Relaxed crystal structures

CuBe2GaSe4 (I-42m), relaxed in r2SCANh:
{"group": "I-42m", "cell": {"a": 5.365, "c": 10.757}, "sites": [["Cu", "2a", 0, 0, 0], ["Be", "4d", 0, 0.5, 0.25], ["Ga", "2b", 0, 0, 0.5], ["Se", "8i", 0.2488, 0.2488, 0.1356]]}

CuZn2GaSe4 (I-42m), relaxed in r2SCANh:
{"group": "I-42m", "cell": {"a": 5.64, "c": 11.181}, "sites": [["Cu", "2a", 0, 0, 0], ["Zn", "4d", 0, 0.5, 0.25], ["Ga", "2b", 0, 0, 0.5], ["Se", "8i", 0.2505, 0.2505, 0.1226]]}

CuZn2InSe4 (I-42m), relaxed in r2SCANh:
{"group": "I-42m", "cell": {"a": 5.729, "c": 11.494}, "sites": [["Cu", "2a", 0, 0, 0], ["Zn", "4d", 0, 0.5, 0.25], ["In", "2b", 0, 0, 0.5], ["Se", "8i", 0.2371, 0.2371, 0.1284]]}

K2CuTaSe4 (Fddd), relaxed in r2SCANh:
{"group": "Fddd", "origin": 2, "cell": {"a": 5.679, "b": 13.707, "c": 24.343}, "sites": [["Ta", "8a", 0.125, 0.125, 0.125], ["Cu", "8b", 0.125, 0.125, 0.625], ["K", "16g", 0.125, 0.125, 0.4452], ["Se", "32h", 0.8792, 0.2272, 0.1812]]}

K2CuNbSe4 (Fddd), relaxed in r2SCANh:
{"group": "Fddd", "origin": 2, "cell": {"a": 5.685, "b": 13.693, "c": 24.263}, "sites": [["Nb", "8a", 0.125, 0.125, 0.125], ["Cu", "8b", 0.125, 0.125, 0.625], ["K", "16g", 0.125, 0.125, 0.4453], ["Se", "32h", 0.8775, 0.2273, 0.1814]]}

CuCd2GaSe4 (I-42m), relaxed in r2SCANh:
{"group": "I-42m", "cell": {"a": 5.834, "c": 11.785}, "sites": [["Cu", "2a", 0, 0, 0], ["Cd", "4d", 0, 0.5, 0.25], ["Ga", "2b", 0, 0, 0.5], ["Se", "8i", 0.252, 0.252, 0.1108]]}

CuCd2AlSe4 (I-42m), relaxed in r2SCANh:
{"group": "I-42m", "cell": {"a": 5.832, "c": 11.738}, "sites": [["Cu", "2a", 0, 0, 0], ["Cd", "4d", 0, 0.5, 0.25], ["Al", "2b", 0, 0, 0.5], ["Se", "8i", 0.2541, 0.2541, 0.1101]]}

CuZn2GaSe4 (I-4), relaxed in r2SCANh:
{"group": "I-4", "cell": {"a": 5.618, "c": 11.263}, "sites": [["Cu", "2a", 0, 0, 0], ["Zn", "2b", 0, 0, 0.5], ["Zn", "2c", 0, 0.5, 0.25], ["Ga", "2d", 0, 0.5, 0.75], ["Se", "8g", 0.2504, 0.2439, 0.124]]}

CuZn2GaSe4 (Pmn21), relaxed in r2SCANh:
{"group": "Pmn2_1", "cell": {"a": 7.953, "b": 6.853, "c": 6.536}, "sites": [["Zn", "4b", 0.2509, 0.3324, 0], ["Cu", "2a", 0, 0.8396, 0.0016], ["Ga", "2a", 0, 0.1708, 0.4986], ["Se", "4b", 0.2513, 0.3295, 0.3766], ["Se", "2a", 0, 0.8401, 0.3716], ["Se", "2a", 0, 0.1688, 0.8689]]}

CuZn2GaSe4 (P2221), relaxed in r2SCANh:
{"group": "P222_1", "cell": {"a": 5.655, "b": 11.189, "c": 5.619}, "sites": [["Cu", "2c", 0, 0.8776, 0.25], ["Ga", "2d", 0.5, 0.1228, 0.25], ["Zn", "2c", 0, 0.3728, 0.25], ["Zn", "2d", 0.5, 0.6273, 0.25], ["Se", "2a", 0.2477, 0, 0], ["Se", "2b", 0.2479, 0.5, 0], ["Se", "4e", 0.752, 0.2451, 0.0002]]}

CuZn2GaSe4 (P-42m), relaxed in r2SCANh:
{"group": "P-42m", "cell": {"a": 5.634, "c": 5.596}, "sites": [["Cu", "1a", 0, 0, 0], ["Ga", "1d", 0.5, 0.5, 0], ["Zn", "2f", 0.5, 0, 0.5], ["Se", "4n", 0.2483, 0.2483, 0.2444]]}
